Relaxed crystal structures

RbVCl6 (F-43m), relaxed in r2SCAN:
{"group": "F-43m", "cell": {"a": 9.865}, "sites": [["Rb", "4a", 0, 0, 0], ["V", "4c", 0.25, 0.25, 0.25], ["Cl", "24g", 0.0202, 0.25, 0.25]]}

VCl2 (P-3m1), relaxed in r2SCAN:
{"group": "P-3m1", "cell": {"a": 3.571, "c": 6.099}, "sites": [["V", "1a", 0, 0, 0], ["Cl", "2d", "1/3", "2/3", 0.2277]]}

V3BrCl5 (P31m), relaxed in r2SCAN:
{"group": "P31m", "cell": {"a": 6.247, "c": 6.22}, "sites": [["V", "3c", 0.3362, 0, 0], ["Br", "1a", 0, 0, 0.252], ["Cl", "2b", "1/3", "2/3", 0.2207], ["Cl", "3c", 0.6681, 0, 0.7792]]}

V2TeCl2 (P63/mmc), relaxed in r2SCAN:
{"group": "P6_3/mmc", "cell": {"a": 3.819, "c": 18.458}, "sites": [["V", "4e", 0, 0, 0.1566], ["Te", "2d", "1/3", "2/3", 0.75], ["Cl", "4f", "1/3", "2/3", 0.0866]]}

V2AsCl (R-3m), relaxed in r2SCAN:
{"group": "R-3m", "cell": {"a": 3.845, "c": 17.537}, "sites": [["As", "3a", 0, 0, 0], ["Cl", "3b", 0, 0, 0.5], ["V", "6c", 0, 0, 0.2648]]}

V3AsCl3 (R-3m), relaxed in r2SCAN:
{"group": "R-3m", "cell": {"a": 7.427, "c": 8.676}, "sites": [["V", "9d", 0.5, 0, 0.5], ["As", "3a", 0, 0, 0], ["Cl", "9e", 0.5, 0, 0]]}

V2BrCl3 (R-3m), relaxed in r2SCAN:
{"group": "R-3m", "cell": {"a": 7.365, "c": 17.633}, "sites": [["V", "9e", 0.5, 0, 0], ["V", "3b", 0, 0, 0.5], ["Br", "6c", 0, 0, 0.2455], ["Cl", "18h", 0.1783, 0.8217, 0.08]]}

VCl2 (Pnnm), relaxed in r2SCAN:
{"group": "Pnnm", "cell": {"a": 5.71, "b": 5.996, "c": 3.656}, "sites": [["V", "2a", 0, 0, 0], ["Cl", "4g", 0.2674, 0.3308, 0]]}

V3BrCl5 (Cm), relaxed in r2SCAN:
{"group": "Cm", "cell": {"a": 18.324, "b": 3.659, "c": 5.848, "beta": 90.78}, "sites": [["V", "2a", 0, 0, 0], ["V", "2a", 0.6612, 0, 0.5047], ["V", "2a", 0.3387, 0, 0.4921], ["Br", "2a", 0.7755, 0, 0.2388], ["Cl", "2a", 0.224, 0, 0.722], ["Cl", "2a", 0.106, 0, 0.2742], ["Cl", "2a", 0.5567, 0, 0.7766], ["Cl", "2a", 0.8926, 0, 0.7272], ["Cl", "2a", 0.4452, 0, 0.2274]]}

VCl2 (Pbcn), relaxed in r2SCAN:
{"group": "Pbcn", "cell": {"a": 5.693, "b": 7.019, "c": 6.199}, "sites": [["V", "4c", 0, 0.1334, 0.25], ["Cl", "8d", 0.2558, 0.3822, 0.4195]]}

VCl3 (R-3), relaxed in r2SCAN:
{"group": "R-3", "cell": {"a": 6.196, "c": 18.013}, "sites": [["V", "6c", 0, 0, 0.3334], ["Cl", "18f", 0.374, 0.0003, 0.0752]]}
